Relaxed structures from a DFT study of randomly placed O atoms on N sites in HfN (Fm-3m); 2.9 per 100 lattice sites, or 6% of the N sites

They can include metastable forms, forms that only their symmetry keeps from distorting, and reference structures, such as a clean host or a free molecule. Many lattices were held, and may come from another functional. Learned potentials proposed many of the starting structures, and made any amorphous part.

A periodic cell (104 Hf, 98 N and 6 O atoms), relaxed in PBEsol with the lattice free:
208
Lattice="6.7434 -8.9796 6.7436 -11.2156 -6.7185 -0.0016 4.4949 -6.7359 -11.2405" pbc="T T T"
Hf -2.236 -11.215 -9.061
N -4.478 -15.7 -9.001
N -2.236 -13.454 -8.986
Hf -4.477 -13.447 -8.988
Hf 0.007 -13.449 -8.985
N -4.467 -11.201 -9
N 0.004 -11.213 -8.994
Hf 2.255 -11.218 -8.998
N -2.242 -8.983 -8.991
Hf 0.003 -8.98 -8.985
N 2.255 -8.98 -8.997
Hf 4.5 -8.983 -8.992
Hf 2.255 -6.741 -8.987
N 4.497 -6.741 -8.987
Hf -2.222 -17.934 -6.754
Hf -4.473 -15.694 -6.753
Hf 0.022 -15.699 -6.82
Hf 6.742 -13.466 -6.756
Hf -4.548 -11.212 -6.763
Hf 0.086 -11.228 -6.755
N 6.734 -11.222 -6.751
Hf 2.247 -8.963 -6.756
Hf -2.225 -8.896 -6.755
Hf 2.246 -4.495 -6.818
N 0.034 -17.933 -6.721
N -2.22 -15.71 -6.733
N 2.253 -15.724 -6.721
Hf -2.224 -13.531 -6.747
N 0.007 -13.464 -6.734
Hf 2.254 -13.477 -6.745
N 4.502 -13.465 -6.738
N -4.466 -13.446 -6.74
N -6.75 -11.212 -6.728
O -2.228 -11.212 -6.742
N 2.268 -11.217 -6.745
Hf 4.489 -11.22 -6.749
N -4.469 -8.988 -6.732
N 0.007 -8.992 -6.74
N 4.492 -8.983 -6.743
Hf 0.011 -6.738 -6.744
N 2.252 -6.723 -6.733
Hf 4.495 -6.741 -6.738
Hf 0.015 -22.42 -4.496
Hf 2.262 -20.259 -4.489
N 0.023 -20.199 -4.503
Hf -0.057 -18.025 -4.498
Hf 4.572 -17.953 -4.488
N 6.763 -17.951 -4.5
N -2.232 -17.936 -4.496
O 2.243 -17.934 -4.512
N -4.476 -15.705 -4.499
Hf -2.297 -15.694 -4.496
O 0.031 -15.73 -4.504
N 4.514 -15.711 -4.505
Hf 6.736 -15.703 -4.498
N 8.978 -15.72 -4.498
Hf 2.332 -15.636 -4.486
Hf -4.47 -13.455 -4.492
N -2.229 -13.453 -4.515
N 2.255 -13.45 -4.51
Hf 4.506 -13.468 -4.492
N 6.748 -13.468 -4.5
Hf 8.993 -13.474 -4.498
Hf 0.005 -13.398 -4.493
Hf -6.65 -11.206 -4.479
N -4.461 -11.207 -4.511
N -0.011 -11.21 -4.511
Hf 2.252 -11.222 -4.486
N 4.515 -11.221 -4.499
Hf 6.762 -11.231 -4.499
N -6.735 -8.974 -4.507
Hf -4.481 -8.958 -4.493
N -2.241 -8.984 -4.513
Hf -0.001 -8.98 -4.497
N 2.263 -8.988 -4.503
Hf 4.517 -8.975 -4.489
Hf 2.245 -6.803 -4.489
N -4.475 -6.712 -4.511
Hf -2.236 -6.736 -4.49
N 0.01 -6.727 -4.501
N 4.487 -6.726 -4.509
Hf -0.069 -4.486 -4.491
O 2.249 -4.488 -4.498
Hf -2.246 -11.217 -4.421
N 0.028 -17.938 -2.274
N -2.22 -15.704 -2.26
N 2.254 -15.712 -2.258
Hf 4.495 -15.714 -2.252
N 6.75 -15.712 -2.251
Hf -2.226 -13.466 -2.267
Hf 2.256 -13.478 -2.318
N 8.99 -13.473 -2.267
Hf 0.021 -11.224 -2.253
N 6.743 -11.225 -2.25
N -8.969 -8.971 -2.258
Hf -6.728 -8.978 -2.255
Hf -2.236 -8.966 -2.261
N -6.729 -6.724 -2.251
Hf -4.486 -6.729 -2.255
Hf 0.016 -6.725 -2.258
N 2.256 -6.723 -2.251
Hf 4.488 -6.731 -2.32
Hf -2.231 -4.485 -2.251
N 0.017 -4.487 -2.254
Hf 0.008 -2.251 -2.251
Hf 0.032 -20.187 -2.247
Hf -2.221 -17.938 -2.244
Hf 2.265 -17.945 -2.188
Hf -4.477 -15.699 -2.241
Hf 0.026 -15.699 -2.183
N -4.486 -13.456 -2.235
N 0.023 -13.464 -2.245
N 4.49 -13.459 -2.247
Hf 6.738 -13.467 -2.242
N -6.735 -11.218 -2.245
Hf -4.493 -11.213 -2.249
N -2.235 -11.212 -2.231
N 2.262 -11.23 -2.231
Hf 4.497 -11.215 -2.247
N -4.48 -8.968 -2.242
N 0.009 -8.975 -2.244
Hf 2.256 -8.969 -2.245
N 4.497 -8.968 -2.241
N -2.238 -6.726 -2.243
Hf 2.252 -4.489 -2.179
N -2.231 -17.962 0.015
Hf 0.016 -17.943 -0.015
Hf 2.258 -15.773 -0.018
N -4.477 -15.686 0.004
Hf -2.232 -15.716 -0.012
N 0.018 -15.688 0.012
N 4.502 -15.683 0.004
Hf -4.396 -13.453 -0.001
N -2.233 -13.46 -0.001
Hf -0.068 -13.456 -0.007
O 2.247 -13.452 0.003
Hf 4.578 -13.463 -0.004
N 6.775 -13.467 0.009
N -4.485 -11.221 0.006
Hf -2.236 -11.2 -0.002
N 0.017 -11.224 0.001
N 4.493 -11.248 -0.002
Hf 6.745 -11.216 0
Hf -6.718 -11.141 -0.014
Hf 2.254 -11.14 0.001
Hf 4.501 -9.053 -0.002
Hf -8.978 -8.958 -0.01
N -6.725 -8.957 0.002
Hf -4.475 -8.971 0.003
N -2.232 -8.962 0
Hf 0.01 -8.983 -0.001
N 2.258 -8.96 0.004
N -8.971 -6.727 0.001
Hf -6.717 -6.729 0.003
N -4.468 -6.733 -0.002
Hf -2.23 -6.731 0
N -0.006 -6.734 -0.002
Hf 2.185 -6.745 -0.007
O 4.511 -6.734 0.004
N -6.736 -4.483 -0.016
Hf -4.485 -4.488 -0.001
N -2.239 -4.486 -0.004
Hf 0.003 -4.482 -0.004
N 2.257 -4.496 0.012
Hf -2.249 -2.24 0.003
N -0.011 -2.23 0.002
Hf -4.484 -15.704 2.247
N -2.231 -15.693 2.242
Hf 0.024 -15.706 2.242
N -4.489 -13.464 2.229
N 0.033 -13.461 2.239
N 4.484 -13.466 2.243
N -6.727 -11.217 2.224
N -2.232 -11.22 2.226
N 2.259 -11.227 2.233
N 6.753 -11.231 2.248
N -4.479 -8.965 2.229
N 0.012 -8.97 2.24
N 4.495 -8.96 2.238
N -2.234 -6.725 2.245
N 2.262 -6.736 2.236
N 0.005 -4.484 2.245
Hf 2.251 -4.497 2.242
Hf -2.227 -17.873 2.254
Hf -2.228 -13.469 2.266
Hf 2.269 -13.464 2.318
Hf -4.484 -11.219 2.26
Hf 0.02 -11.22 2.255
Hf 4.502 -11.212 2.25
Hf -6.728 -8.965 2.257
Hf -2.232 -8.969 2.26
Hf 2.257 -8.974 2.252
Hf 0.017 -6.722 2.251
Hf 4.489 -6.734 2.324
Hf -2.231 -11.211 4.416
N -4.472 -15.7 4.495
Hf -2.229 -15.705 4.494
N -2.232 -13.452 4.518
Hf 0.007 -13.451 4.496
N 2.26 -13.465 4.51
Hf -4.472 -13.447 4.484
N -0.001 -11.213 4.51
Hf 2.247 -11.219 4.482
N 4.499 -11.222 4.503
Hf 0.001 -8.978 4.488
N 2.254 -8.972 4.499
Hf 4.503 -8.982 4.489
N 4.493 -6.733 4.513

A periodic cell (104 Hf, 98 N and 6 O atoms), relaxed in PBEsol with the lattice free:
208
Lattice="-11.2079 0.0013 -6.7137 -4.4995 8.9936 8.9771 4.4983 8.9944 -8.9786" pbc="T T T"
Hf -4.537 8.989 -13.461
N -6.734 9.011 -13.449
N -8.95 4.499 -11.193
N -6.719 6.732 -11.196
Hf -4.466 6.743 -11.217
Hf -6.716 8.987 -11.2
N -4.463 9 -11.22
N 0.006 8.996 -11.227
N -6.718 11.239 -11.223
Hf -4.47 11.247 -11.202
Hf -2.227 8.982 -11.141
Hf -8.959 11.258 -11.135
Hf -9.033 4.494 -8.961
O -6.719 4.511 -8.969
N -8.952 6.732 -8.955
N -4.487 6.734 -8.971
Hf -2.236 6.746 -8.98
Hf -6.72 6.827 -8.962
Hf -8.965 8.99 -8.963
N -6.718 9.018 -8.951
Hf -4.479 8.987 -8.966
N -2.231 8.999 -8.96
Hf 0.02 8.996 -8.975
N 2.26 9.005 -8.961
Hf -6.719 11.245 -9.031
N -4.473 11.238 -8.955
Hf -2.226 11.25 -8.985
Hf -8.958 13.43 -8.962
N -6.724 13.493 -8.969
N -8.963 11.231 -8.943
Hf -6.729 13.588 -6.791
Hf -8.962 2.247 -6.717
N -6.721 2.248 -6.722
Hf -11.208 4.501 -6.709
N -8.961 4.504 -6.727
Hf -6.718 4.495 -6.658
N -4.48 4.505 -6.733
Hf -2.238 4.496 -6.73
N -6.722 6.728 -6.73
N -2.236 6.737 -6.725
N 2.253 6.735 -6.73
Hf -8.965 6.755 -6.719
Hf -4.48 6.75 -6.725
Hf 0.005 6.753 -6.725
Hf -6.725 8.927 -6.718
Hf 2.256 8.919 -6.734
Hf -11.205 8.99 -6.711
N -8.961 9.006 -6.717
N -4.486 9.003 -6.721
Hf -2.231 8.985 -6.735
N 0.025 9.003 -6.729
Hf -9.03 11.25 -6.721
Hf -4.399 11.242 -6.719
N -2.234 11.242 -6.727
Hf -0.071 11.242 -6.733
O 2.244 11.239 -6.739
O -6.708 11.269 -6.7
Hf -11.198 13.494 -6.713
N -8.952 13.485 -6.718
N -4.496 13.474 -6.714
Hf -2.236 13.497 -6.736
N -6.727 15.77 -6.723
Hf -8.957 15.73 -6.649
N -8.949 2.238 -4.466
N -4.496 2.232 -4.476
Hf -11.141 2.255 -4.464
Hf -6.728 2.322 -4.486
N -11.223 4.493 -4.462
Hf -8.977 4.488 -4.483
N -6.728 4.52 -4.466
Hf -4.478 4.483 -4.487
N -2.231 4.504 -4.489
Hf 0.012 4.5 -4.491
Hf -11.208 6.739 -4.468
N -8.97 6.747 -4.476
N -4.475 6.742 -4.479
Hf -2.236 6.746 -4.474
N -0.002 6.744 -4.487
Hf 2.241 6.748 -4.481
Hf -6.724 6.758 -4.478
N -11.212 8.983 -4.469
Hf -8.966 9.005 -4.475
N -6.726 8.981 -4.478
Hf -4.482 9.006 -4.476
N -2.235 8.986 -4.49
Hf 0.009 8.989 -4.486
N 2.248 9.011 -4.504
Hf -11.206 11.234 -4.459
Hf -2.246 11.234 -4.469
N 0.005 11.24 -4.503
N -8.951 11.257 -4.49
N -4.499 11.261 -4.491
O -6.717 13.447 -4.506
N -11.22 13.493 -4.48
Hf -9.023 13.499 -4.473
Hf -4.418 13.502 -4.481
N -2.228 13.488 -4.485
Hf 0.004 13.496 -4.486
N 2.238 13.492 -4.493
N -8.959 15.743 -4.465
Hf -6.722 15.717 -4.487
N -4.485 15.746 -4.476
Hf -11.205 15.752 -4.473
Hf -6.722 11.155 -4.405
N -6.733 2.229 -2.251
Hf 0.009 6.749 -2.25
Hf 0.001 11.25 -2.258
Hf -11.212 13.489 -2.292
Hf -4.492 2.249 -2.235
Hf 0.01 2.24 -2.239
N -2.242 2.253 -2.249
Hf -11.225 4.502 -2.217
N -8.97 4.501 -2.232
Hf -6.72 4.487 -2.239
N -4.474 4.502 -2.24
Hf -2.236 4.504 -2.238
N -0.01 4.495 -2.245
Hf -8.973 6.744 -2.238
N -6.73 6.741 -2.23
Hf -4.485 6.745 -2.239
N -11.217 6.758 -2.221
N -2.239 6.751 -2.233
Hf -11.221 9.006 -2.226
N -8.97 8.988 -2.226
Hf -6.723 8.997 -2.235
N -4.481 8.986 -2.232
Hf -2.244 8.989 -2.242
N -0.005 9.001 -2.24
Hf -8.975 11.243 -2.242
Hf -4.483 11.238 -2.246
N -2.24 11.238 -2.229
N -11.215 11.256 -2.211
N -6.727 11.253 -2.231
N -8.978 13.487 -2.227
Hf -6.733 13.508 -2.184
N -4.49 13.486 -2.244
Hf -2.242 13.488 -2.236
N 0.007 13.501 -2.24
N -6.716 15.749 -2.248
Hf -4.478 15.739 -2.241
N -2.249 15.734 -2.241
Hf -0.067 15.739 -2.248
Hf -2.249 2.248 -0.068
N -4.48 2.25 0.014
N -0.011 2.251 0.016
Hf -8.981 4.497 0.021
N -6.73 4.502 -0.001
Hf -4.481 4.495 0.008
N -2.242 4.483 0.013
Hf -11.149 6.742 0.022
Hf -6.736 6.745 0.006
N -4.498 6.748 0.005
Hf -2.247 6.738 0.009
N -0.002 6.746 -0.003
O -13.47 6.766 0.014
N -8.959 6.754 0.006
N -11.226 8.975 0.002
Hf -8.973 9.009 0.02
N -6.727 8.984 0.007
Hf -4.485 8.998 0.008
N -2.243 8.992 0.002
Hf -13.466 9.081 0.025
Hf -11.217 11.178 0.023
Hf -6.732 11.234 -0.005
N -4.478 11.241 0.005
Hf -2.237 11.24 0.006
N -0.012 11.238 -0.003
N -13.451 11.271 0.011
N -8.983 11.257 0.009
Hf -8.909 13.49 0.009
N -6.723 13.489 0.015
Hf -4.495 13.486 -0.001
N -2.248 13.492 0.007
N -4.489 15.735 0.008
Hf -2.244 15.747 0.002
N 0.004 15.743 -0.012
N -4.482 4.484 2.248
Hf -2.247 4.565 2.249
N -6.736 6.755 2.247
N -2.243 6.759 2.234
Hf -11.224 8.989 2.196
Hf -6.733 8.997 2.247
N -4.496 8.994 2.247
N -6.733 11.242 2.249
Hf -4.49 11.242 2.249
N -2.246 11.244 2.239
N -4.493 13.493 2.243
Hf -8.985 6.734 2.262
Hf -4.489 6.737 2.254
N -13.463 8.983 2.257
N -8.976 8.993 2.263
Hf -2.252 8.993 2.25
Hf -8.984 11.25 2.259
Hf -2.248 13.495 2.254
Hf -2.249 6.733 4.423
Hf -6.741 6.748 4.492
N -4.489 6.749 4.501
O -11.221 8.982 4.513
Hf -8.91 8.987 4.494
N -6.724 8.998 4.495
Hf -4.498 8.993 4.487
N -2.259 8.979 4.502
Hf -6.745 11.247 4.502
N -4.495 11.246 4.491
Hf -2.246 11.241 4.481
Hf -6.742 8.995 6.75
N -4.495 8.979 6.728
Hf -4.497 8.994 8.97

A periodic cell (104 Hf, 98 N and 6 O atoms), relaxed in PBEsol with the lattice free:
208
Lattice="-0.0004 -8.9686 8.9698 -4.4972 8.9906 8.9921 -13.4771 -2.2443 -2.244" pbc="T T T"
N -13.469 -2.241 -0.003
Hf -11.222 -2.243 0.002
N -8.992 -2.241 -0.005
Hf -6.753 -2.241 0.006
N -11.235 -0.003 0.003
N -6.745 -0.004 0.004
Hf -4.492 0.006 0.005
N -2.239 -0.005 0.002
Hf -11.242 -4.486 2.244
N -8.994 -4.485 2.243
Hf -6.74 -4.483 2.249
N -2.259 -2.25 2.241
Hf -13.495 -2.245 2.241
N -11.233 -2.239 2.244
Hf -8.974 -2.242 2.236
Hf -4.492 -2.232 2.177
Hf -0.01 -2.237 2.245
N -13.467 0.008 2.246
N -9.001 0.003 2.245
Hf -2.252 0.001 2.245
N -11.237 2.246 2.25
N -6.735 2.25 2.25
N -13.463 -4.499 2.251
N -6.723 -2.234 2.261
Hf -11.246 0.005 2.252
Hf -6.738 0.016 2.257
N -4.493 0.001 2.25
N -2.25 2.245 2.258
O -13.48 -6.721 4.485
Hf -11.16 -6.732 4.486
N -8.975 -6.73 4.484
Hf -6.748 -6.722 4.49
Hf -4.484 -4.56 4.487
N -11.247 -4.492 4.484
Hf -8.994 -4.485 4.492
N -6.734 -4.464 4.48
N -2.237 -4.465 4.489
Hf -13.482 -4.409 4.493
N -13.465 -2.228 4.495
Hf -11.215 -2.238 4.49
N -8.999 -2.238 4.491
Hf -6.819 -2.222 4.499
O -4.497 -2.243 4.483
Hf -2.171 -2.235 4.489
Hf -13.49 0.001 4.499
N -11.229 0.008 4.495
Hf -8.975 0.004 4.488
N -6.727 0.014 4.501
Hf -4.491 0.005 4.487
N -2.264 0.002 4.484
N -13.472 2.249 4.491
Hf -6.813 2.249 4.492
Hf -2.17 2.238 4.498
Hf -15.723 2.25 4.496
Hf -11.229 2.251 4.501
N -9.005 2.256 4.499
O -4.484 2.255 4.499
N -15.719 4.501 4.508
Hf -13.481 4.495 4.5
N -11.24 4.492 4.505
N -6.736 4.47 4.51
N -2.25 4.474 4.499
Hf -13.469 -11.206 6.724
N -13.477 -8.962 6.718
Hf -11.235 -8.964 6.723
N -8.98 -8.972 6.73
N -11.25 -6.724 6.72
Hf -9.003 -6.72 6.738
N -6.747 -6.723 6.738
Hf -4.485 -6.725 6.736
N -2.227 -6.722 6.727
N -13.478 -4.482 6.729
Hf -11.227 -4.485 6.728
N -8.967 -4.479 6.742
Hf -6.725 -4.48 6.666
N -4.512 -4.468 6.734
Hf -2.332 -4.487 6.723
N -15.718 -2.226 6.734
Hf -13.482 -2.24 6.74
N -11.24 -2.233 6.732
Hf -8.986 -2.236 6.749
N -6.735 -2.241 6.723
N -2.24 -2.25 6.722
Hf -15.713 0.017 6.729
N -13.476 0.009 6.747
Hf -11.241 0.014 6.736
N -8.998 0.014 6.738
Hf -6.739 0.005 6.742
N -4.494 0.018 6.728
Hf -2.253 0.006 6.726
N -15.731 2.257 6.742
Hf -13.481 2.262 6.74
N -11.231 2.255 6.743
Hf -8.985 2.257 6.745
N -6.734 2.254 6.731
N -2.264 2.253 6.729
Hf -15.72 4.494 6.744
N -13.483 4.503 6.744
Hf -11.242 4.497 6.746
N -8.993 4.495 6.747
Hf -6.737 4.502 6.73
N -4.488 4.492 6.745
Hf -13.483 6.743 6.748
N -11.24 6.746 6.75
Hf -8.99 6.74 6.746
Hf -13.478 -6.723 6.797
Hf -4.489 -2.226 6.803
Hf -4.494 2.249 6.803
N -15.722 6.743 6.751
Hf -6.75 -2.163 8.911
Hf -13.479 -8.97 8.966
Hf -8.991 -8.963 8.972
Hf -6.75 -6.785 8.977
N -13.478 -6.725 8.983
Hf -11.216 -6.724 8.967
N -8.975 -6.714 8.976
N -4.506 -6.715 8.969
Hf -2.243 -6.72 8.97
N -15.703 -4.473 8.978
Hf -13.475 -4.473 8.974
N -11.253 -4.477 8.98
Hf -9.069 -4.474 8.977
O -6.744 -4.467 8.992
Hf -4.417 -4.475 8.98
N -2.221 -4.476 8.967
Hf -15.741 -2.225 8.985
N -13.477 -2.226 8.981
Hf -11.216 -2.23 8.979
N -8.97 -2.242 8.995
N -4.515 -2.243 8.996
Hf -2.252 -2.232 8.967
N -15.72 0.018 8.981
Hf -13.484 0.013 8.986
N -11.245 0.02 8.978
Hf -8.995 0.004 8.993
N -6.744 0.024 8.975
Hf -4.489 0.002 8.982
Hf -15.718 2.257 8.991
N -13.478 2.256 8.982
Hf -11.244 2.263 8.983
N -9.002 2.256 8.987
Hf -6.748 2.252 8.981
N -4.489 2.256 8.99
N -15.73 4.503 8.987
Hf -13.477 4.504 8.992
N -11.23 4.506 8.994
Hf -8.992 4.502 8.994
N -6.747 4.495 8.981
Hf -4.497 4.506 8.992
N -8.994 6.747 8.983
Hf -6.737 6.739 8.983
N -4.485 6.751 8.988
Hf -13.484 -6.709 11.215
Hf -8.983 -6.714 11.215
Hf -4.497 -6.723 11.154
Hf -15.735 -4.484 11.232
N -13.479 -4.47 11.225
Hf -11.221 -4.475 11.229
N -8.965 -4.466 11.209
N -4.516 -4.478 11.218
Hf -2.269 -4.481 11.224
N -15.704 -2.23 11.228
Hf -13.481 -2.229 11.228
N -11.257 -2.229 11.226
Hf -9.064 -2.231 11.228
O -6.744 -2.226 11.22
Hf -4.42 -2.235 11.217
Hf -15.738 0.026 11.236
N -13.48 0.017 11.226
Hf -11.218 0.016 11.228
N -8.969 0.007 11.235
N -4.522 0.001 11.231
Hf -6.749 0.079 11.161
N -15.736 2.267 11.241
Hf -13.491 2.26 11.226
N -11.243 2.263 11.23
Hf -8.99 2.256 11.231
N -6.741 2.259 11.233
Hf -4.491 2.25 11.229
N -8.997 4.515 11.235
Hf -6.753 4.494 11.238
N -4.495 4.505 11.223
Hf -6.736 -4.538 11.3
Hf -4.496 4.493 13.412
Hf -8.988 -4.455 13.46
Hf -4.492 -4.398 13.461
Hf -6.746 -2.304 13.529
Hf -15.733 -2.215 13.472
N -13.472 -2.232 13.476
Hf -11.22 -2.232 13.472
N -8.972 -2.204 13.47
N -4.513 -2.208 13.452
N -15.725 0.028 13.477
Hf -13.485 0.017 13.474
N -11.251 0.016 13.473
Hf -9.058 0.027 13.468
O -6.737 0.002 13.46
Hf -4.415 0.012 13.47
N -8.994 2.247 13.478
N -4.507 2.246 13.471
Hf -6.741 2.328 13.482
N -6.742 -2.214 15.717
Hf -4.493 -2.222 15.705
Hf -11.226 0.025 15.716
N -8.984 0.015 15.713
N -4.511 0.009 15.712
Hf -4.488 2.197 15.712
Hf -6.749 0.03 15.775
